Relaxed structures from a DFT study of the reaction HCl* + O* → OH* + Cl* on Ni/Si-terminated NiSi(111) precovered with 10.4 O per nm²

They can include metastable forms and reference structures, such as a clean host or a free molecule. Learned potentials proposed many of the starting structures, and made any amorphous part.

A slab (Ni42O12Si48), relaxed in rev-vdW-DF2 with the first 51 atoms held:
102
Lattice="12.2077 0 0 -3.6401 9.4845 0 0 0 25" pbc="T T F"
Si 10.925 0.632 6
Si 5.643 3.794 6
Si 0.36 6.955 6
Ni 10.224 2.833 6.214
Ni 4.942 5.995 6.214
Ni -0.341 9.156 6.214
Si 5.426 0.475 6.349
Si 0.144 3.637 6.349
Si 7.069 6.798 6.349
Si 1.746 1.488 6.425
Si 8.671 4.65 6.425
Si 3.389 7.811 6.425
Ni 3.874 2.291 6.56
Ni -1.409 5.453 6.56
Ni 5.516 8.614 6.56
Si 8.455 1.331 6.774
Si 3.172 4.492 6.774
Si -2.11 7.654 6.774
Ni 6.365 2.25 7.511
Ni 1.083 5.412 7.511
Ni 8.008 8.573 7.511
Ni -0.119 1.743 7.78
Ni 6.806 4.905 7.78
Ni 1.523 8.066 7.78
Si 9.998 2.662 8.517
Si 4.716 5.824 8.517
Si -0.567 8.985 8.517
Ni 2.372 1.702 8.731
Ni 9.297 4.863 8.731
Ni 4.015 8.025 8.731
Si 6.102 0.357 8.942
Si 4.499 2.505 8.866
Si 0.82 3.518 8.942
Si -0.783 5.667 8.866
Si 7.745 6.68 8.942
Si 6.142 8.828 8.866
Ni 8.229 1.16 9.077
Ni 2.947 4.321 9.077
Ni -2.336 7.483 9.077
Si 0.603 0.2 9.291
Si 7.528 3.361 9.291
Si 2.246 6.522 9.291
Ni 10.721 1.119 10.028
Ni 5.438 4.28 10.028
Ni 0.156 7.441 10.028
Ni 4.236 0.612 10.296
Ni -1.046 3.773 10.296
Ni 5.879 6.934 10.296
Si 2.147 1.531 11.033
Si 9.072 4.692 11.033
Si 3.789 7.854 11.033
Ni 8.316 6.902 11.138
Ni 6.765 0.552 11.195
Si 0.069 5.425 11.217
Ni 1.478 3.668 11.327
Si 5.281 2.402 11.447
Si 3.614 4.392 11.449
Si -1.8 7.744 11.363
Ni 0.394 0.034 11.527
Ni 7.403 3.138 11.533
Si 6.881 8.687 11.485
Ni 2.123 6.256 11.553
Si 8.879 1.349 11.652
Si -0.366 2.207 11.813
Si 6.686 5.392 11.795
Si 1.389 8.472 11.809
Ni 4.502 6.179 12.423
Ni -0.739 9.419 12.476
Ni 9.75 3.326 12.694
Ni 3.369 2.422 12.765
Ni -0.091 6.89 12.768
Ni 5.001 8.745 12.77
Ni 9.789 6.227 13.04
Ni 5.201 0.914 13.109
Ni 10.552 0.842 13.29
Si -0.825 4.824 13.637
Si 1.721 3.661 13.726
Ni 6.156 5.027 13.833
Ni -0.284 2.703 13.988
Si -1.767 8.117 14.077
Si 3.635 5.06 14.227
Si 7.96 6.268 14.186
Si 3.546 7.736 14.162
Ni 0.43 8.574 14.438
O 2.32 8.733 14.501
Si 8.458 3.356 14.633
Si 6.136 8.669 14.644
Si 5.474 2.553 14.696
Si 3.368 1.188 14.804
O 7.077 2.47 14.934
O -2.912 8.97 14.918
O 4.868 4.125 14.988
O 7.058 7.367 15.038
O 7.867 4.868 15.13
O 3.459 6.425 15.195
Si 0.599 1.104 15.323
Si 10.287 1.425 15.626
O 4.618 1.696 15.811
O 2.119 1.397 15.867
O 9.438 2.799 15.871
O 9.427 0.043 16.021
O 11.684 1.313 16.526
